Relaxed structures: Fm-3m Al(111) on C2/c Ta6S(001)

16 cells of Al(111) on 3 of Ta6S(001), with [21-3] along [110]; the film is strained by +1.6% and +0.3% in the plane and −0.5% along its normal. The learned potential PET-MAD placed the film on the substrate, for up to three pairs of terminations. DFT then relaxed up to 6 Å on each side of the interface, with the rest of the substrate held and the rest of the film rigid, and the same atoms of each slab alone.

The interface (Al96S12Ta72), relaxed in r2SCAN+rVV10:
180
Lattice="-2.6282 7.0803 0 -13.1409 -7.0803 0 0 0 38.4" pbc="T T F"
Ta -11.159 0.224 6.549
Ta -5.902 0.224 6.549
Ta -0.646 0.224 6.549
S -10.245 -1.965 6.788
S -4.989 -1.965 6.788
S -2.361 5.116 6.788
Ta -10.862 -5.499 7.363
Ta -8.234 1.582 7.363
Ta -2.978 1.582 7.363
S -13.522 -4.89 7.796
S -10.894 2.19 7.796
S -5.637 2.19 7.796
Ta -12.35 -1.619 8.202
Ta -7.093 -1.619 8.202
Ta -4.465 5.462 8.202
Ta -9.75 -3.245 8.837
Ta -14.925 -0.201 8.752
Ta -9.669 -0.201 8.752
Ta -4.413 -0.201 8.752
Ta -7.122 3.836 8.837
Ta -1.866 3.836 8.837
Ta -12.216 -4.213 9.838
Ta -12.295 0.844 9.765
Ta -7.038 0.844 9.765
Ta -1.782 0.844 9.765
Ta -9.588 2.867 9.838
Ta -4.331 2.867 9.838
Ta -13.632 -1.734 10.762
Ta -11.004 -1.662 10.791
Ta -8.376 -1.734 10.762
Ta -5.747 -1.662 10.791
Ta -5.748 5.347 10.762
Ta -3.119 5.418 10.791
Ta -12.193 -6.252 11.63
Ta -9.564 0.828 11.63
Ta -4.308 0.828 11.63
Ta -9.737 -4.182 11.741
Ta -7.109 2.899 11.741
Ta -1.853 2.899 11.741
Ta -12.367 -0.107 12.667
Ta -7.11 -0.106 12.667
Ta -1.854 -0.106 12.667
Ta -12.283 -3.244 12.784
Ta -7.027 -3.244 12.784
Ta -4.399 3.836 12.784
S -13.574 -5.321 13.45
Ta -14.939 -1.524 13.419
Ta -9.682 -1.524 13.419
Ta -4.426 -1.524 13.419
S -10.982 1.759 13.479
S -5.723 1.775 13.452
S -12.547 -1.665 14.561
S -7.356 -1.665 14.555
Ta -8.747 1.683 14.642
Ta -3.461 1.673 14.603
S -4.749 5.442 14.567
Ta -11.313 -5.374 14.675
Ta -13.976 -3.705 15.247
Ta -6.127 3.415 15.233
Ta -8.738 -3.707 15.309
Ta -11.319 0.288 15.447
Ta -6.033 0.259 15.357
Ta -0.788 0.267 15.373
Ta -14.045 -0.72 16.228
Ta -11.277 -2.84 16.343
Ta -6.033 -2.806 16.293
Ta -8.803 -0.686 16.25
Ta -3.394 4.309 16.277
Ta -3.529 -0.7 16.351
Ta -2.16 1.825 17.237
Ta -7.401 1.858 17.261
Ta -4.783 1.879 17.251
Ta -12.636 -5.279 17.417
Ta -9.983 -5.278 17.462
Ta -9.994 1.858 17.495
Ta -13.941 -2.804 18.041
Ta -8.695 -2.691 18.084
Ta -6.013 -0.786 18.127
Ta -11.277 -0.782 18.23
Ta -6.108 4.406 18.248
Ta -3.456 6.361 18.177
Al -13.921 -0.223 18.75
Al -8.522 -0.05 18.772
Al -3.461 0.291 18.983
Ta -3.669 3.312 19.308
Ta -11.336 -3.918 19.514
Ta -8.552 3.375 19.535
Al -6.104 1.384 19.734
Al -1.184 2.323 19.82
Al -8.611 -3.982 20.36
Al -2.154 5.109 20.4
Al -12.752 -1.902 20.488
Al -10.063 -1.692 20.499
Al -7.377 -1.54 20.506
Al -12.362 0.793 20.461
Al -4.648 5.923 20.545
Al -12.575 -6.347 20.64
Al -4.806 -1.264 20.569
Al -9.747 1.042 20.58
Al -5.982 3.634 20.825
Al -12.785 -4.023 22.349
Al -7.845 1.946 22.276
Al -2.424 2.671 22.262
Al -10.082 -3.479 22.649
Al -7.175 -3.141 22.668
Al -8.972 -0.731 22.723
Al -6.246 -0.351 22.748
Al -3.415 -0.014 22.657
Al -5.078 2.128 22.724
Al -14.491 -1.752 22.83
Al -11.771 -1.242 22.848
Al -0.738 0.408 22.837
Al -4.173 4.758 22.802
Al -13.676 0.942 22.855
Al -10.918 1.417 22.858
Al -7.104 4.505 22.943
Al -12.523 -5.557 25.064
Al -9.73 -5.115 25.064
Al -14.33 -3.345 25.064
Al -11.537 -2.902 25.064
Al -8.745 -2.46 25.064
Al -5.952 -2.017 25.064
Al -3.16 -1.575 25.064
Al -13.344 -0.689 25.064
Al -10.552 -0.247 25.064
Al -7.759 0.195 25.064
Al -4.967 0.638 25.064
Al -2.174 1.081 25.064
Al -9.566 2.408 25.064
Al -6.774 2.851 25.064
Al -3.981 3.293 25.064
Al -2.996 5.948 25.064
Al -11.264 -4.525 27.349
Al -8.471 -4.082 27.349
Al -13.07 -2.312 27.349
Al -10.278 -1.87 27.349
Al -7.486 -1.427 27.349
Al -4.693 -0.984 27.349
Al -1.901 -0.542 27.349
Al -14.877 -0.099 27.349
Al -12.085 0.343 27.349
Al -9.292 0.785 27.349
Al -6.5 1.228 27.349
Al -3.708 1.671 27.349
Al -0.915 2.113 27.349
Al -8.307 3.441 27.349
Al -5.514 3.883 27.349
Al -2.722 4.326 27.349
Al -12.794 -3.925 29.629
Al -10.002 -3.482 29.629
Al -7.209 -3.04 29.629
Al -14.601 -1.712 29.629
Al -11.809 -1.27 29.629
Al -9.016 -0.827 29.629
Al -6.224 -0.385 29.629
Al -3.431 0.058 29.629
Al -0.639 0.5 29.629
Al -13.616 0.943 29.629
Al -10.823 1.385 29.629
Al -8.031 1.828 29.629
Al -5.238 2.27 29.629
Al -2.446 2.713 29.629
Al -7.045 4.483 29.629
Al -4.253 4.926 29.629
Al -12.514 -5.538 31.935
Al -9.722 -5.095 31.935
Al -14.321 -3.325 31.935
Al -11.529 -2.883 31.935
Al -8.736 -2.44 31.935
Al -5.944 -1.998 31.935
Al -3.152 -1.555 31.935
Al -13.336 -0.67 31.935
Al -10.543 -0.228 31.935
Al -7.751 0.215 31.935
Al -4.958 0.657 31.935
Al -2.166 1.1 31.935
Al -9.558 2.427 31.935
Al -6.765 2.87 31.935
Al -3.973 3.312 31.935
Al -2.987 5.967 31.935

The strained slab of Fm-3m Al(111) alone (Al96), relaxed in r2SCAN+rVV10:
96
Lattice="-2.6282 7.0803 0 -13.1409 -7.0803 0 0 0 25.6" pbc="T T F"
Al -11.285 -4.525 7.038
Al -8.493 -4.082 7.038
Al -13.092 -2.312 7.038
Al -10.3 -1.87 7.038
Al -7.507 -1.427 7.038
Al -4.715 -0.984 7.038
Al -1.922 -0.542 7.038
Al -14.899 -0.099 7.038
Al -12.107 0.343 7.038
Al -9.314 0.786 7.038
Al -6.522 1.228 7.038
Al -3.729 1.671 7.038
Al -0.937 2.113 7.038
Al -8.329 3.441 7.038
Al -5.536 3.883 7.038
Al -2.744 4.326 7.038
Al -12.805 -3.936 9.333
Al -10.013 -3.494 9.333
Al -7.22 -3.051 9.333
Al -14.612 -1.724 9.333
Al -11.82 -1.281 9.333
Al -9.027 -0.839 9.333
Al -6.235 -0.396 9.333
Al -3.442 0.046 9.333
Al -0.65 0.489 9.333
Al -13.627 0.931 9.333
Al -10.834 1.374 9.333
Al -8.042 1.816 9.333
Al -5.249 2.259 9.333
Al -2.457 2.701 9.333
Al -7.056 4.471 9.333
Al -4.264 4.914 9.333
Al -12.531 -5.546 11.658
Al -9.739 -5.103 11.658
Al -14.338 -3.333 11.658
Al -11.546 -2.891 11.658
Al -8.754 -2.448 11.658
Al -5.961 -2.006 11.658
Al -3.169 -1.563 11.658
Al -13.353 -0.678 11.658
Al -10.56 -0.235 11.658
Al -7.768 0.207 11.658
Al -4.976 0.649 11.658
Al -2.183 1.092 11.658
Al -9.575 2.42 11.658
Al -6.782 2.862 11.658
Al -3.99 3.305 11.658
Al -3.004 5.96 11.658
Al -11.272 -4.513 13.942
Al -8.48 -4.071 13.942
Al -13.079 -2.301 13.942
Al -10.287 -1.858 13.942
Al -7.494 -1.416 13.942
Al -4.702 -0.973 13.942
Al -1.909 -0.53 13.942
Al -14.886 -0.088 13.942
Al -12.093 0.354 13.942
Al -9.301 0.797 13.942
Al -6.509 1.24 13.942
Al -3.716 1.682 13.942
Al -0.924 2.125 13.942
Al -8.315 3.452 13.942
Al -5.523 3.895 13.942
Al -2.731 4.337 13.942
Al -12.803 -3.913 16.223
Al -10.01 -3.471 16.223
Al -7.218 -3.028 16.223
Al -14.61 -1.701 16.223
Al -11.817 -1.258 16.223
Al -9.025 -0.816 16.223
Al -6.232 -0.373 16.223
Al -3.44 0.069 16.223
Al -0.647 0.512 16.223
Al -13.624 0.954 16.223
Al -10.832 1.397 16.223
Al -8.039 1.84 16.223
Al -5.247 2.282 16.223
Al -2.454 2.724 16.223
Al -7.054 4.495 16.223
Al -4.261 4.937 16.223
Al -12.523 -5.527 18.529
Al -9.731 -5.084 18.529
Al -14.33 -3.314 18.529
Al -11.537 -2.871 18.529
Al -8.745 -2.429 18.529
Al -5.953 -1.986 18.529
Al -3.16 -1.544 18.529
Al -13.344 -0.659 18.529
Al -10.552 -0.216 18.529
Al -7.759 0.226 18.529
Al -4.967 0.669 18.529
Al -2.175 1.111 18.529
Al -9.566 2.439 18.529
Al -6.774 2.881 18.529
Al -3.981 3.324 18.529
Al -2.996 5.979 18.529
